Relaxed structures: P63/mmc AgAlO2(11-20) on P63mc AlN(10-10)

1 cell of AgAlO2(11-20) on 4 of AlN(10-10), with [1-100] along [0001]; the film is strained by +1.5% and +0.0% in the plane and −0.1% along its normal. The learned potential PET-MAD placed the film on the substrate, for up to three pairs of terminations. DFT then relaxed up to 6 Å on each side of the interface, with the rest of the substrate held and the rest of the film rigid, and the same atoms of each slab alone.

The strained slab of P63/mmc AgAlO2(11-20) alone (26 Ag, 26 Al and 52 O atoms), relaxed in r2SCAN+rVV10:
104
Lattice="0 4.9718 0 -12.4063 0 0 0 0 30.72" pbc="T T F"
Ag -12.399 1.914 6.678
O -10.252 1.856 6.731
O -2.139 1.86 6.73
O -8.343 3.919 6.73
Ag -6.196 3.863 6.678
O -4.049 3.923 6.73
Al -9.298 0.402 7.024
Al -3.094 0.406 7.024
Al -9.298 2.888 8.082
Al -3.094 2.892 8.081
O -8.3 1.294 8.234
Ag -6.196 1.3 8.158
O -4.092 1.298 8.233
Ag -12.399 4.476 8.159
O -10.295 4.482 8.234
O -2.097 4.486 8.233
Ag -12.399 2.023 9.598
O -10.26 2.042 9.612
O -2.133 2.046 9.612
O -8.336 3.734 9.612
O -4.057 3.739 9.611
Ag -6.197 3.751 9.598
Al -9.298 0.402 9.692
Al -3.095 0.407 9.691
Al -9.298 2.887 11.045
Al -3.095 2.894 11.044
O -8.328 1.236 11.072
Ag -6.197 1.238 11.054
O -4.064 1.241 11.071
Ag -12.4 4.529 11.055
O -10.268 4.538 11.072
O -2.125 4.546 11.072
Al -9.299 0.401 12.493
Al -3.096 0.408 12.492
Ag -12.399 2.052 12.494
O -10.265 2.058 12.494
O -2.13 2.07 12.493
O -8.332 3.721 12.493
Ag -6.196 3.703 12.493
O -4.062 3.723 12.493
O -8.332 1.235 13.927
Ag -6.196 1.217 13.926
O -4.062 1.237 13.926
Al -9.299 2.887 13.927
Al -3.096 2.894 13.926
Ag -12.399 4.538 13.927
O -10.265 4.543 13.927
O -2.13 4.556 13.926
Al -9.299 0.401 15.36
Al -3.096 0.408 15.359
Ag -12.399 2.052 15.361
O -10.265 2.058 15.36
O -2.13 2.07 15.36
O -8.332 3.721 15.36
Ag -6.196 3.703 15.359
O -4.062 3.723 15.36
O -8.332 1.235 16.794
Ag -6.196 1.217 16.793
O -4.062 1.237 16.793
Al -9.299 2.887 16.793
Al -3.096 2.894 16.793
Ag -12.399 4.538 16.794
O -10.265 4.543 16.794
O -2.13 4.556 16.793
Al -9.299 0.401 18.227
Al -3.096 0.408 18.226
Ag -12.399 2.052 18.227
O -10.265 2.058 18.227
O -2.13 2.07 18.227
O -8.332 3.721 18.227
Ag -6.196 3.703 18.226
O -4.062 3.723 18.226
O -8.329 1.236 19.643
O -4.064 1.24 19.642
O -10.269 4.541 19.643
O -2.127 4.547 19.642
Ag -6.196 1.236 19.668
Al -9.299 2.888 19.677
Al -3.096 2.893 19.677
Ag -12.399 4.527 19.668
Al -9.299 0.401 21.026
Al -3.096 0.407 21.026
Ag -12.398 2.019 21.119
O -10.257 2.04 21.102
O -2.136 2.044 21.101
O -8.338 3.736 21.102
Ag -6.195 3.749 21.118
O -4.054 3.74 21.101
O -8.302 1.296 22.486
O -4.09 1.3 22.486
O -10.294 4.478 22.485
O -2.099 4.483 22.485
Ag -6.196 1.302 22.563
Al -9.299 2.887 22.644
Al -3.094 2.891 22.643
Ag -12.398 4.468 22.562
Al -9.299 0.401 23.693
Al -3.094 0.404 23.695
Ag -12.398 1.897 24.042
O -10.256 1.854 23.985
O -2.135 1.857 23.985
O -8.341 3.918 23.985
Ag -6.196 3.876 24.04
O -4.052 3.922 23.984
